Relaxed point defects in Sr2SeBr2 (P-3m1)

Each is one defect in a periodic cell, named by the atoms that it adds and removes. Nearby atoms may have rearranged, and its site needn't be the most stable one. Unless it was free, the lattice is the bulk crystal's, which may come from another functional.

Hf in place of one Sr atom (Br20HfSe10Sr19, atomic moments summing to 1.1 μB), relaxed in r2SCAN+rVV10:
50
Lattice="11.2319 -3.8909 0 6.7392 3.8909 -9.6295 4.4928 7.7817 9.6295" pbc="T T T"
Sr 13.538 2.602 -7.847
Sr 8.974 2.657 -7.832
Br 8.577 5.399 -6.564
Br 16.086 1.526 -6.54
Br 11.246 1.368 -6.274
Br 11.222 -1.301 -3.473
Br 8.971 2.649 -3.363
Br 4.533 2.646 -3.346
Br 13.542 2.579 -3.346
Br 17.95 2.583 -3.27
Br 11.196 6.472 -3.325
Br 15.75 6.465 -3.335
Sr 2.226 1.322 -1.847
Sr 11.229 1.263 -1.843
Sr 13.475 5.183 -1.754
Sr 11.218 9.095 -1.762
Sr 6.755 1.31 -1.748
Sr 15.723 1.289 -1.687
Sr 8.966 5.19 -1.703
Sr 17.966 5.183 -1.712
Se 11.278 -3.837 -0.013
Se 13.362 -0.07 0.013
Se 4.496 0.022 0.014
Se 9.045 0.017 -0.004
Se 11.23 3.861 0.023
Se 13.477 7.795 0.03
Se 17.978 7.795 0.041
Se 6.719 3.872 0.084
Se 15.699 3.881 0.077
Se 8.99 7.804 0.059
Hf 11.176 -1.326 1.214
Sr 9.013 2.538 1.829
Sr 13.423 2.532 1.829
Sr 4.425 2.573 1.841
Sr 11.231 6.486 1.81
Sr 15.713 6.499 1.85
Sr 20.255 6.561 1.796
Sr 6.739 6.48 1.862
Br 11.212 0.834 3.071
Br 6.709 1.286 3.383
Br 9.005 5.147 3.384
Br 13.446 5.142 3.368
Br 4.459 5.173 3.395
Br 18.024 5.228 3.371
Br 11.236 9.098 3.36
Br 13.438 2.592 6.296
Br 6.743 6.463 6.277
Br 11.25 6.499 6.31
Sr 8.999 5.192 7.871
Sr 13.547 5.228 7.9

Hf in place of one Sr atom (Br20HfSe10Sr19, charge -2, atomic moments summing to 1.1 μB), relaxed in r2SCAN+rVV10:
50
Lattice="11.2319 -3.8909 0 6.7392 3.8909 -9.6295 4.4928 7.7817 9.6295" pbc="T T T"
Sr 13.556 2.625 -7.856
Sr 8.932 2.708 -7.869
Br 16.104 1.543 -6.588
Br 8.585 5.422 -6.555
Br 11.217 1.407 -6.317
Br 11.242 -1.292 -3.597
Br 4.504 2.615 -3.32
Br 9.004 2.608 -3.328
Br 13.505 2.553 -3.324
Br 11.199 6.498 -3.301
Br 15.745 6.477 -3.318
Br 17.939 2.585 -3.244
Sr 11.238 1.128 -1.697
Sr 6.762 1.289 -1.712
Sr 15.694 1.259 -1.655
Sr 2.121 1.389 -1.71
Sr 8.973 5.166 -1.708
Sr 13.466 5.162 -1.744
Sr 17.974 5.196 -1.693
Sr 11.224 9.143 -1.71
Se 11.227 -3.88 -0.015
Se 4.474 0.016 0.018
Se 8.967 0.001 -0.009
Se 13.494 -0.005 0.023
Se 11.229 3.866 0.022
Se 13.491 7.775 0.035
Se 17.978 7.799 0.037
Se 6.747 3.875 0.076
Se 15.705 3.914 0.075
Se 8.979 7.782 0.053
Hf 11.231 -1.28 1.082
Sr 9.024 2.48 1.786
Sr 13.406 2.48 1.791
Sr 4.402 2.576 1.798
Sr 6.723 6.454 1.824
Sr 11.226 6.477 1.787
Sr 20.279 6.593 1.778
Sr 15.731 6.513 1.862
Br 11.217 0.84 3.088
Br 13.444 5.125 3.332
Br 18.056 5.192 3.332
Br 6.705 1.313 3.404
Br 8.994 5.131 3.354
Br 4.468 5.176 3.411
Br 11.241 9.08 3.367
Br 13.434 2.591 6.299
Br 6.747 6.496 6.306
Br 11.243 6.487 6.301
Sr 8.999 5.22 7.898
Sr 13.618 5.277 7.901

Hf in place of one Sr atom (Br20HfSe10Sr19, charge -1, atomic moments summing to 1.5 μB), relaxed in r2SCAN+rVV10:
50
Lattice="11.2319 -3.8909 0 6.7392 3.8909 -9.6295 4.4928 7.7817 9.6295" pbc="T T T"
Sr 8.953 2.69 -7.853
Sr 13.558 2.606 -7.846
Br 16.101 1.537 -6.573
Br 8.588 5.411 -6.565
Br 11.23 1.383 -6.304
Br 11.236 -1.29 -3.499
Br 4.515 2.611 -3.334
Br 9.016 2.629 -3.339
Br 13.502 2.573 -3.332
Br 17.94 2.583 -3.257
Br 11.202 6.491 -3.304
Br 15.749 6.467 -3.324
Sr 11.238 1.193 -1.717
Sr 6.768 1.3 -1.742
Sr 15.697 1.267 -1.683
Sr 2.176 1.36 -1.734
Sr 8.963 5.182 -1.709
Sr 13.472 5.172 -1.747
Sr 17.968 5.18 -1.7
Sr 11.223 9.129 -1.739
Se 11.236 -3.877 -0.022
Se 4.493 0.012 0.017
Se 8.975 0.003 -0.016
Se 13.478 -0.009 0.007
Se 11.226 3.875 0.032
Se 13.479 7.788 0.034
Se 17.971 7.792 0.035
Se 6.737 3.876 0.077
Se 15.707 3.892 0.078
Se 8.986 7.793 0.062
Hf 11.224 -1.287 1.111
Sr 9.015 2.501 1.804
Sr 13.411 2.499 1.804
Sr 4.405 2.575 1.804
Sr 6.734 6.468 1.85
Sr 11.229 6.486 1.809
Sr 20.271 6.586 1.792
Sr 15.717 6.502 1.853
Br 11.212 0.844 3.077
Br 18.035 5.22 3.348
Br 6.695 1.302 3.378
Br 9.001 5.126 3.368
Br 13.446 5.126 3.351
Br 4.461 5.169 3.392
Br 11.244 9.096 3.362
Br 13.429 2.587 6.296
Br 6.75 6.496 6.292
Br 11.242 6.488 6.297
Sr 8.993 5.203 7.88
Sr 13.565 5.241 7.897

Hf in place of one Sr atom (Br20HfSe10Sr19, charge +1, atomic moments summing to 0.6 μB), relaxed in r2SCAN+rVV10:
50
Lattice="11.2319 -3.8909 0 6.7392 3.8909 -9.6295 4.4928 7.7817 9.6295" pbc="T T T"
Sr 13.508 2.592 -7.851
Sr 8.979 2.637 -7.837
Br 16.099 1.538 -6.582
Br 8.583 5.393 -6.56
Br 11.238 1.374 -6.262
Br 11.239 -1.275 -3.456
Br 4.529 2.692 -3.36
Br 8.954 2.658 -3.358
Br 13.577 2.575 -3.347
Br 17.966 2.584 -3.27
Br 11.197 6.435 -3.339
Br 15.755 6.449 -3.338
Sr 2.256 1.311 -1.903
Sr 11.238 1.314 -1.887
Sr 6.728 1.337 -1.764
Sr 11.21 9.036 -1.782
Sr 15.756 1.316 -1.679
Sr 8.969 5.194 -1.684
Sr 13.481 5.178 -1.747
Sr 17.957 5.172 -1.697
Se 11.234 -3.713 0.004
Se 9.133 -0.075 0.013
Se 13.326 -0.091 0.041
Se 4.487 0.023 0.001
Se 11.23 3.851 0.038
Se 13.466 7.803 0.032
Se 17.991 7.805 0.022
Se 6.724 3.86 0.094
Se 15.699 3.877 0.096
Se 8.992 7.808 0.071
Hf 11.231 -1.3 1.28
Sr 9.005 2.556 1.845
Sr 13.434 2.566 1.85
Sr 11.229 6.494 1.833
Sr 20.231 6.536 1.811
Sr 4.455 2.557 1.852
Sr 6.739 6.481 1.895
Sr 15.713 6.505 1.854
Br 11.216 0.834 3.076
Br 6.727 1.263 3.381
Br 9.009 5.144 3.406
Br 4.448 5.152 3.395
Br 13.45 5.159 3.401
Br 18.01 5.234 3.395
Br 11.239 9.122 3.364
Br 13.441 2.528 6.271
Br 6.714 6.447 6.28
Br 11.201 6.545 6.285
Sr 13.48 5.191 7.726
Sr 8.985 5.175 7.859

Hf in place of one Sr atom (Br20HfSe10Sr19, charge +2), relaxed in HSE06:
50
Lattice="11.2319 -3.8909 0 6.7392 3.8909 -9.6295 4.4928 7.7817 9.6295" pbc="T T T"
Sr 13.499 2.568 -7.852
Sr 9 2.622 -7.842
Br 16.148 1.559 -6.561
Br 8.535 5.418 -6.552
Br 11.242 1.37 -6.261
Br 11.232 -1.274 -3.404
Br 4.512 2.732 -3.357
Br 11.203 6.378 -3.355
Br 13.606 2.574 -3.337
Br 17.991 2.59 -3.266
Br 8.927 2.66 -3.341
Br 15.762 6.45 -3.327
Sr 2.291 1.287 -1.951
Sr 11.243 1.375 -1.944
Sr 6.685 1.372 -1.788
Sr 11.207 8.957 -1.827
Sr 15.797 1.349 -1.686
Sr 8.972 5.196 -1.668
Sr 13.495 5.18 -1.746
Sr 17.953 5.167 -1.688
Se 11.231 -3.587 0.022
Se 9.248 -0.139 0.027
Se 4.492 0.03 0.005
Se 11.235 3.842 0.042
Se 13.458 7.815 0.024
Se 17.997 7.809 0.021
Se 13.225 -0.148 0.056
Se 6.722 3.848 0.103
Se 15.693 3.869 0.104
Se 8.998 7.818 0.072
Hf 11.228 -1.299 1.313
Sr 11.232 6.508 1.836
Sr 15.698 6.5 1.849
Sr 20.206 6.524 1.817
Sr 4.481 2.539 1.869
Sr 9.016 2.583 1.856
Sr 13.433 2.597 1.86
Sr 6.737 6.489 1.907
Br 11.224 0.776 3.092
Br 6.759 1.237 3.348
Br 11.241 9.158 3.334
Br 4.429 5.138 3.361
Br 9.015 5.151 3.399
Br 13.442 5.169 3.412
Br 17.99 5.249 3.398
Br 13.455 2.503 6.282
Br 6.689 6.431 6.292
Br 11.184 6.58 6.304
Sr 13.425 5.157 7.664
Sr 8.977 5.168 7.854

Hf in place of one Sr atom (Br20HfSe10Sr19, charge +1, atomic moments summing to 0.6 μB), relaxed in HSE06:
50
Lattice="11.2319 -3.8909 0 6.7392 3.8909 -9.6295 4.4928 7.7817 9.6295" pbc="T T T"
Sr 13.517 2.592 -7.856
Sr 8.98 2.64 -7.845
Br 16.116 1.544 -6.581
Br 8.562 5.402 -6.571
Br 11.242 1.37 -6.278
Br 11.237 -1.276 -3.441
Br 13.564 2.576 -3.331
Br 17.965 2.582 -3.266
Br 4.531 2.687 -3.337
Br 8.958 2.651 -3.338
Br 11.207 6.441 -3.321
Br 15.75 6.454 -3.321
Sr 2.259 1.309 -1.9
Sr 11.236 1.317 -1.88
Sr 6.732 1.333 -1.764
Sr 11.212 9.038 -1.778
Sr 15.752 1.32 -1.681
Sr 8.97 5.196 -1.689
Sr 13.483 5.178 -1.744
Sr 17.955 5.168 -1.699
Se 11.234 -3.704 -0.002
Se 9.138 -0.076 0.001
Se 13.317 -0.097 0.036
Se 4.492 0.024 -0.002
Se 11.23 3.854 0.036
Se 13.466 7.804 0.026
Se 17.988 7.801 0.022
Se 6.725 3.858 0.093
Se 15.697 3.875 0.095
Se 8.994 7.809 0.07
Hf 11.223 -1.298 1.283
Sr 9.011 2.546 1.841
Sr 4.447 2.555 1.848
Sr 13.43 2.565 1.847
Sr 11.234 6.494 1.829
Sr 15.708 6.503 1.844
Sr 20.234 6.539 1.811
Sr 6.738 6.485 1.889
Br 11.221 0.812 3.076
Br 11.242 9.124 3.349
Br 6.723 1.264 3.366
Br 9.009 5.14 3.386
Br 4.449 5.152 3.379
Br 13.454 5.16 3.394
Br 18.002 5.241 3.384
Br 13.448 2.537 6.294
Br 6.711 6.449 6.296
Br 11.205 6.541 6.301
Sr 13.477 5.192 7.736
Sr 8.985 5.176 7.861

Hf in place of one Sr atom (Br20HfSe10Sr19, atomic moments summing to 1.1 μB), relaxed in HSE06:
50
Lattice="11.2319 -3.8909 0 6.7392 3.8909 -9.6295 4.4928 7.7817 9.6295" pbc="T T T"
Sr 13.535 2.607 -7.856
Sr 8.978 2.65 -7.841
Br 16.089 1.527 -6.575
Br 8.574 5.391 -6.588
Br 11.252 1.363 -6.286
Br 11.226 -1.3 -3.469
Br 4.526 2.643 -3.326
Br 8.975 2.648 -3.345
Br 13.532 2.582 -3.324
Br 17.947 2.583 -3.254
Br 11.203 6.472 -3.307
Br 15.746 6.469 -3.317
Sr 2.219 1.318 -1.839
Sr 11.224 1.26 -1.837
Sr 11.221 9.097 -1.758
Sr 6.758 1.306 -1.748
Sr 15.718 1.291 -1.686
Sr 8.966 5.19 -1.702
Sr 13.477 5.183 -1.747
Sr 17.966 5.184 -1.709
Se 11.275 -3.836 -0.004
Se 13.362 -0.068 0.008
Se 4.496 0.025 0.01
Se 9.049 0.017 0.004
Se 11.23 3.862 0.023
Se 13.479 7.791 0.022
Se 17.979 7.795 0.046
Se 6.716 3.874 0.079
Se 15.698 3.878 0.075
Se 8.991 7.8 0.054
Hf 11.183 -1.322 1.215
Sr 9.008 2.537 1.826
Sr 13.421 2.53 1.827
Sr 4.42 2.571 1.832
Sr 11.236 6.491 1.805
Sr 15.708 6.497 1.842
Sr 20.258 6.552 1.794
Sr 6.738 6.484 1.857
Br 11.206 0.834 3.051
Br 6.701 1.287 3.37
Br 13.446 5.141 3.36
Br 4.461 5.17 3.38
Br 9.007 5.15 3.367
Br 18.015 5.233 3.36
Br 11.242 9.099 3.354
Br 13.444 2.601 6.321
Br 6.744 6.463 6.289
Br 11.255 6.494 6.327
Sr 9.001 5.194 7.876
Sr 13.555 5.236 7.913

Hf in place of one Sr atom (Br20HfSe10Sr19, charge -1, atomic moments summing to 1.5 μB), relaxed in HSE06:
50
Lattice="11.2319 -3.8909 0 6.7392 3.8909 -9.6295 4.4928 7.7817 9.6295" pbc="T T T"
Sr 8.959 2.682 -7.855
Sr 13.549 2.609 -7.848
Br 16.09 1.532 -6.603
Br 8.594 5.406 -6.595
Br 11.232 1.369 -6.308
Br 11.236 -1.292 -3.515
Br 4.504 2.61 -3.317
Br 9.016 2.624 -3.319
Br 13.491 2.575 -3.313
Br 17.953 2.589 -3.25
Br 11.211 6.487 -3.292
Br 15.739 6.471 -3.304
Sr 11.233 1.179 -1.71
Sr 6.761 1.295 -1.749
Sr 15.699 1.274 -1.694
Sr 2.159 1.365 -1.723
Sr 8.971 5.177 -1.708
Sr 13.47 5.166 -1.738
Sr 17.969 5.186 -1.697
Sr 11.224 9.126 -1.744
Se 4.49 0.017 0.017
Se 8.967 0.01 -0.008
Se 13.488 -0.001 0.012
Se 11.227 3.873 0.035
Se 13.478 7.784 0.024
Se 17.972 7.792 0.042
Se 6.735 3.879 0.067
Se 15.71 3.892 0.072
Se 8.989 7.789 0.055
Hf 11.224 -1.289 1.104
Sr 9.012 2.506 1.803
Sr 13.415 2.508 1.809
Sr 4.412 2.574 1.805
Sr 6.736 6.473 1.842
Sr 11.232 6.486 1.804
Sr 15.712 6.499 1.842
Sr 20.27 6.577 1.795
Br 11.212 0.85 3.048
Br 18.021 5.223 3.341
Br 6.697 1.301 3.374
Br 9 5.133 3.359
Br 13.449 5.135 3.351
Br 4.47 5.172 3.385
Br 11.248 9.092 3.357
Br 13.434 2.595 6.316
Br 6.752 6.499 6.31
Br 11.245 6.479 6.308
Sr 8.996 5.209 7.887
Sr 13.575 5.252 7.908
Se 15.726 3.89 9.614

Hf in place of one Sr atom (Br20HfSe10Sr19, charge -2, atomic moments summing to 1.1 μB), loosely relaxed in HSE06:
50
Lattice="11.2319 -3.8909 0 6.7392 3.8909 -9.6295 4.4928 7.7817 9.6295" pbc="T T T"
Sr 13.555 2.629 -7.86
Sr 8.933 2.705 -7.873
Br 16.091 1.535 -6.608
Br 8.598 5.412 -6.58
Br 11.22 1.398 -6.326
Br 11.241 -1.294 -3.661
Br 4.496 2.61 -3.299
Br 9.01 2.599 -3.307
Br 13.494 2.558 -3.3
Br 11.207 6.497 -3.282
Br 15.737 6.481 -3.3
Br 17.945 2.589 -3.228
Sr 11.238 1.085 -1.696
Sr 6.761 1.283 -1.714
Sr 15.689 1.261 -1.66
Sr 2.084 1.411 -1.707
Sr 8.976 5.158 -1.709
Sr 13.466 5.157 -1.737
Sr 17.975 5.203 -1.692
Sr 11.228 9.147 -1.71
Se 4.468 0.022 0.014
Se 8.959 0.009 0
Se 13.502 0 0.03
Se 11.23 3.863 0.021
Se 8.981 7.778 0.046
Se 13.489 7.77 0.027
Se 17.979 7.799 0.041
Se 6.745 3.879 0.069
Se 15.709 3.915 0.07
Hf 11.231 -1.279 1.089
Sr 9.022 2.478 1.781
Sr 13.409 2.48 1.79
Sr 4.402 2.578 1.793
Sr 6.722 6.457 1.821
Sr 11.231 6.478 1.787
Sr 20.282 6.59 1.779
Sr 15.725 6.511 1.857
Br 11.215 0.852 3.066
Br 8.994 5.131 3.339
Br 13.445 5.125 3.331
Br 18.045 5.197 3.323
Br 6.7 1.316 3.397
Br 4.474 5.178 3.406
Br 11.243 9.079 3.365
Br 13.44 2.602 6.326
Br 6.75 6.504 6.328
Br 11.247 6.478 6.316
Sr 9 5.224 7.904
Sr 13.651 5.302 7.908
Se 15.718 3.89 9.622

Sb in place of one Sr atom (Br20SbSe10Sr19, charge +3), relaxed in r2SCAN+rVV10:
50
Lattice="11.2319 -3.8909 0 6.7392 3.8909 -9.6295 4.4928 7.7817 9.6295" pbc="T T T"
Sr 9.008 2.585 -7.831
Sr 13.454 2.564 -7.835
Br 16.153 1.562 -6.512
Br 8.524 5.417 -6.513
Br 11.229 1.366 -6.21
Br 11.194 6.201 -3.462
Br 11.214 -1.257 -3.389
Br 13.639 2.562 -3.374
Br 8.901 2.658 -3.359
Br 4.416 2.838 -3.432
Br 15.782 6.435 -3.358
Br 18.105 2.643 -3.308
Sr 2.276 1.28 -1.997
Sr 11.249 1.409 -1.983
Sr 11.196 8.79 -1.991
Sr 6.564 1.44 -1.9
Sr 15.903 1.442 -1.767
Sr 13.517 5.158 -1.754
Sr 17.976 5.197 -1.68
Sr 8.991 5.165 -1.638
Se 4.481 0.046 -0.01
Se 13.436 7.812 0.002
Se 18.003 7.818 0.029
Se 11.221 -3.578 0.068
Se 13.223 -0.15 0.102
Se 9.249 -0.137 0.071
Se 6.707 3.843 0.09
Se 11.253 3.829 0.066
Se 15.708 3.866 0.11
Se 9.022 7.819 0.062
Sb 11.226 -1.293 1.317
Sr 4.527 2.525 1.913
Sr 9.012 2.627 1.894
Sr 13.464 2.641 1.918
Sr 6.74 6.488 1.933
Sr 11.234 6.518 1.863
Sr 15.699 6.51 1.864
Sr 20.174 6.482 1.852
Br 11.229 0.774 3.14
Br 6.8 1.218 3.378
Br 4.44 5.123 3.409
Br 9.014 5.177 3.449
Br 17.961 5.232 3.447
Br 11.234 9.17 3.379
Br 13.449 5.203 3.466
Br 13.461 2.493 6.236
Br 6.667 6.418 6.276
Br 11.169 6.607 6.288
Sr 13.395 5.147 7.615
Sr 8.972 5.161 7.836

Sb in place of one Sr atom (Br20SbSe10Sr19, charge +1), relaxed in r2SCAN+rVV10:
50
Lattice="11.2319 -3.8909 0 6.7392 3.8909 -9.6295 4.4928 7.7817 9.6295" pbc="T T T"
Sr 9.001 2.625 -7.79
Sr 13.494 2.56 -7.786
Br 15.914 1.413 -6.35
Br 8.807 5.281 -6.344
Br 11.227 1.305 -6.223
Br 13.543 2.571 -3.351
Br 4.5 2.661 -3.354
Br 11.225 6.427 -3.366
Br 11.234 -1.289 -3.349
Br 8.955 2.61 -3.339
Br 17.999 2.596 -3.307
Br 15.746 6.475 -3.344
Sr 2.275 1.289 -1.843
Sr 6.702 1.339 -1.778
Sr 11.241 1.339 -1.846
Sr 15.784 1.335 -1.75
Sr 13.492 5.178 -1.763
Sr 11.223 9.002 -1.815
Sr 8.984 5.188 -1.722
Sr 17.97 5.183 -1.74
Se 11.226 -3.72 0.043
Se 4.509 0.01 0.021
Se 11.236 3.868 0.032
Se 9.001 7.812 0.045
Se 13.464 7.808 0.023
Se 17.984 7.795 0.023
Se 9.123 -0.085 0.056
Se 13.343 -0.079 0.053
Se 6.731 3.861 0.065
Se 15.707 3.87 0.057
Sb 11.228 -1.301 1.435
Sr 6.743 6.489 1.849
Sr 11.232 6.496 1.824
Sr 15.713 6.487 1.821
Sr 20.202 6.516 1.85
Sr 4.476 2.559 1.871
Sr 9.021 2.592 1.876
Sr 13.441 2.589 1.87
Br 11.228 1.079 3.302
Br 6.751 1.267 3.384
Br 4.477 5.173 3.386
Br 8.996 5.19 3.412
Br 13.464 5.192 3.41
Br 17.963 5.207 3.407
Br 11.232 9.108 3.373
Br 13.484 2.559 6.273
Br 6.718 6.464 6.291
Br 11.215 6.542 6.293
Sr 13.443 5.169 7.769
Sr 8.985 5.181 7.861

Sb in place of one Sr atom (Br20SbSe10Sr19, charge -1), loosely relaxed in r2SCAN+rVV10:
50
Lattice="11.2319 -3.8909 0 6.7392 3.8909 -9.6295 4.4928 7.7817 9.6295" pbc="T T T"
Sr 8.989 2.646 -7.818
Sr 13.572 2.553 -7.672
Br 8.794 5.377 -6.616
Br 11.154 1.281 -6.275
Br 15.084 0.935 -5.66
Br 18.208 2.706 -3.452
Br 11.278 6.475 -3.422
Br 15.789 6.552 -3.35
Br 11.289 -1.271 -3.285
Br 4.426 2.305 -3.294
Br 13.218 2.744 -3.283
Br 9.126 2.506 -3.25
Sr 15.769 1.328 -2.3
Sr 11.239 9.056 -1.87
Sr 6.735 1.294 -1.794
Sr 9.077 5.163 -1.789
Sr 18.027 5.224 -1.764
Sr 13.515 5.248 -1.749
Sr 11.34 1.172 -1.473
Sr 2.175 1.448 -1.44
Se 13.985 0.292 -0.183
Se 6.834 3.892 -0.095
Se 15.787 3.943 -0.094
Se 22.324 7.674 -0.062
Se 8.849 -0.07 -0.039
Se 9.05 7.82 -0.006
Se 13.467 7.837 0.007
Se 18.009 7.831 0.006
Se 4.554 -0.004 0.096
Se 11.287 3.943 0.069
Sb 10.86 -1.525 1.254
Sr 6.767 6.481 1.635
Sr 4.556 2.682 1.74
Sr 9.032 2.611 1.783
Sr 13.596 2.577 1.759
Sr 11.242 6.527 1.821
Sr 15.766 6.498 1.756
Sr 20.213 6.621 1.929
Br 11.275 1.035 3.008
Br 17.943 5.099 3.303
Br 8.954 5.211 3.342
Br 6.79 1.358 3.368
Br 4.628 5.243 3.391
Br 13.524 5.207 3.35
Br 11.256 9.129 3.4
Br 13.474 2.571 6.162
Br 11.194 6.49 6.214
Br 6.753 6.66 6.41
Sr 13.438 5.169 7.714
Sr 8.982 5.263 7.895

Sb in place of one Sr atom (Br20SbSe10Sr19, charge -3), relaxed in r2SCAN+rVV10:
50
Lattice="11.2319 -3.8909 0 6.7392 3.8909 -9.6295 4.4928 7.7817 9.6295" pbc="T T T"
Sr 8.879 2.607 -7.725
Sr 13.452 2.627 -7.639
Br 11.157 1.12 -6.294
Br 15.637 1.202 -6.085
Br 9.459 4.736 -5.765
Br 18.238 2.844 -3.61
Br 4.322 2.349 -3.435
Br 13.235 2.653 -3.441
Br 11.355 6.558 -3.354
Br 11.208 -1.368 -3.279
Br 9.003 2.262 -3.24
Br 15.594 6.615 -3.238
Sr 15.873 1.374 -2.512
Sr 9.042 5.075 -2.046
Sr 18.009 5.32 -1.877
Sr 6.58 1.228 -1.772
Sr 13.451 5.145 -1.75
Sr 11.235 9.073 -1.771
Sr 11.233 1.103 -1.494
Sr 2.101 1.356 -1.437
Se 14.144 0.355 -0.421
Se 6.753 3.928 -0.275
Se 15.759 3.905 -0.218
Se 11.193 3.886 -0.06
Se 8.956 7.721 -0.104
Se 8.616 0.063 0.047
Se 13.437 7.738 0.044
Se 4.407 -0.024 0.145
Se 17.953 7.777 0.102
Se 11.124 11.348 0.093
Sb 12.239 -0.674 1.062
Sr 6.642 6.403 1.484
Sr 8.937 2.583 1.695
Sr 11.157 6.405 1.736
Sr 15.693 6.381 1.701
Sr 13.33 2.406 1.793
Sr 4.206 2.589 1.876
Sr 20.18 6.43 1.893
Br 6.679 1.461 3.347
Br 17.866 4.999 3.266
Br 13.462 5.141 3.262
Br 4.523 5.255 3.337
Br 8.796 5.253 3.256
Br 11.172 8.91 3.433
Br 11.053 2.09 3.704
Br 13.583 2.788 6.356
Br 11.257 6.323 6.371
Br 6.767 6.589 6.403
Sr 8.949 5.243 8.005
Sr 13.567 5.258 8.199

Sb in place of one Sr atom (Br20SbSe10Sr19, charge -2, atomic moments summing to 0.5 μB), loosely relaxed in r2SCAN+rVV10:
50
Lattice="11.2319 -3.8909 0 6.7392 3.8909 -9.6295 4.4928 7.7817 9.6295" pbc="T T T"
Sr 9.063 2.613 -7.759
Sr 13.683 2.563 -7.73
Br 8.967 5.262 -6.452
Br 11.281 1.244 -6.298
Br 15.17 0.997 -5.622
Br 18.147 2.688 -3.449
Br 11.278 6.415 -3.436
Br 11.282 -1.294 -3.314
Br 4.33 2.315 -3.288
Br 9.103 2.52 -3.308
Br 13.19 2.714 -3.259
Br 15.752 6.558 -3.35
Sr 15.721 1.313 -2.24
Sr 11.274 8.998 -1.928
Sr 6.683 1.334 -1.848
Sr 9.04 5.155 -1.817
Sr 18.028 5.228 -1.807
Sr 13.506 5.227 -1.744
Sr 11.267 1.153 -1.476
Sr 2.121 1.392 -1.411
Se 13.873 0.24 -0.147
Se 6.773 3.935 -0.113
Se 15.771 3.925 -0.109
Se 9.04 7.804 -0.06
Se 8.736 0.235 -0.032
Se 11.26 3.956 0.041
Se 13.504 7.797 -0.006
Se 17.993 7.801 -0.013
Se 11.301 11.276 -0.046
Se 4.562 -0.012 0.074
Sb 10.567 -1.706 0.89
Sr 6.758 6.506 1.604
Sr 4.517 2.648 1.746
Sr 15.778 6.476 1.727
Sr 13.53 2.56 1.773
Sr 9.009 2.677 1.82
Sr 11.24 6.548 1.765
Sr 20.279 6.714 1.893
Br 11.241 1.29 3.197
Br 18.002 5.139 3.251
Br 13.515 5.222 3.308
Br 8.95 5.303 3.338
Br 6.767 1.351 3.367
Br 4.619 5.25 3.362
Br 11.247 9.102 3.408
Br 13.513 2.638 6.215
Br 11.268 6.459 6.266
Br 6.787 6.634 6.359
Sr 13.508 5.192 7.866
Sr 9 5.266 7.896

Sb in place of one Sr atom (Br38SbSe19Sr37, atomic moments summing to 0.5 μB), relaxed in r2SCAN+rVV10:
95
Lattice="2.2464 -11.6726 -9.6295 -8.9856 -7.7817 9.6295 -15.7247 3.8909 0" pbc="T T T"
Sr -6.749 -9.073 -7.827
Sr -11.225 -9.043 -7.781
Sr -0.041 -12.953 -7.737
Sr -2.246 -9.127 -7.737
Br -11.411 -6.353 -6.437
Br -13.462 -10.4 -6.278
Br -6.74 -6.476 -6.261
Br -8.991 -10.385 -6.247
Br -4.549 -10.396 -6.246
Br -0.278 -10.536 -6.019
Br -17.932 -13.023 -3.377
Br -13.46 -12.992 -3.364
Br -4.498 -12.947 -3.375
Br -15.584 -9.117 -3.39
Br -11.192 -9.066 -3.384
Br -6.739 -9.072 -3.354
Br -8.98 -5.183 -3.379
Br -4.491 -5.165 -3.359
Br 0.025 -5.177 -3.384
Br -13.427 -5.142 -3.379
Br -11.241 -1.274 -3.376
Br -8.954 -13.032 -3.299
Br -2.304 -9.013 -3.34
Sr -17.884 -10.35 -1.891
Sr -15.707 -6.466 -1.912
Sr -15.706 -14.27 -1.759
Sr -11.253 -14.272 -1.772
Sr -13.412 -10.396 -1.779
Sr -8.961 -10.391 -1.788
Sr -4.492 -10.373 -1.782
Sr -11.22 -6.474 -1.8
Sr -6.734 -6.482 -1.79
Sr -2.243 -6.452 -1.779
Sr -13.463 -2.581 -1.789
Sr -8.988 -2.585 -1.801
Sr -4.504 -2.595 -1.756
Sr -0.005 -2.618 -1.784
Sr -6.654 -14.288 -1.732
Sr -20.186 -14.194 -1.729
Se -20.013 -11.564 -0.09
Se -17.93 -7.759 -0.059
Se -6.81 -19.398 0.029
Se -8.966 -15.657 0.026
Se -17.975 -15.557 0.029
Se -13.456 -15.573 0.038
Se -15.677 -11.674 -0.013
Se -11.182 -11.704 0.016
Se -6.727 -11.679 0.018
Se -13.459 -7.772 -0.045
Se -8.976 -7.782 -0.006
Se -4.489 -7.772 -0.002
Se -15.711 -3.882 -0.041
Se -11.219 -3.878 -0.008
Se -6.748 -3.894 0.004
Se -2.245 -3.867 0.021
Se -13.487 0.034 0.008
Se -9.001 0.001 0.006
Se -4.493 -0.004 0.02
Sb -6.911 -16.957 1.401
Sr -15.702 -9.061 1.725
Sr -17.947 -5.195 1.74
Sr -13.479 -5.19 1.738
Sr -13.466 -12.964 1.806
Sr -8.932 -12.977 1.841
Sr -17.972 -12.925 1.797
Sr -20.17 -9.099 1.77
Sr -11.222 -9.073 1.765
Sr -6.721 -9.075 1.788
Sr -8.989 -5.189 1.789
Sr -4.492 -5.209 1.795
Sr -15.721 -1.305 1.772
Sr -11.238 -1.295 1.789
Sr -6.76 -1.307 1.802
Br -22.419 -10.589 3.183
Br -13.469 -10.347 3.339
Br -20.189 -6.484 3.342
Br -15.709 -6.481 3.328
Br -17.949 -2.614 3.34
Br -13.481 -2.609 3.34
Br -11.206 -14.256 3.365
Br -8.975 -10.363 3.363
Br -17.91 -10.329 3.368
Br -11.248 -6.484 3.351
Br -6.749 -6.489 3.367
Br -9.006 -2.604 3.37
Br -4.542 -2.644 3.385
Br -15.712 -9.062 6.287
Br -11.232 -9.123 6.266
Br -17.965 -5.185 6.289
Br -13.516 -5.173 6.267
Br -8.992 -5.202 6.312
Br -22.494 -5.135 6.323
Sr -20.227 -6.464 7.849
Sr -11.291 -6.522 7.776
Sr -15.736 -6.483 7.881
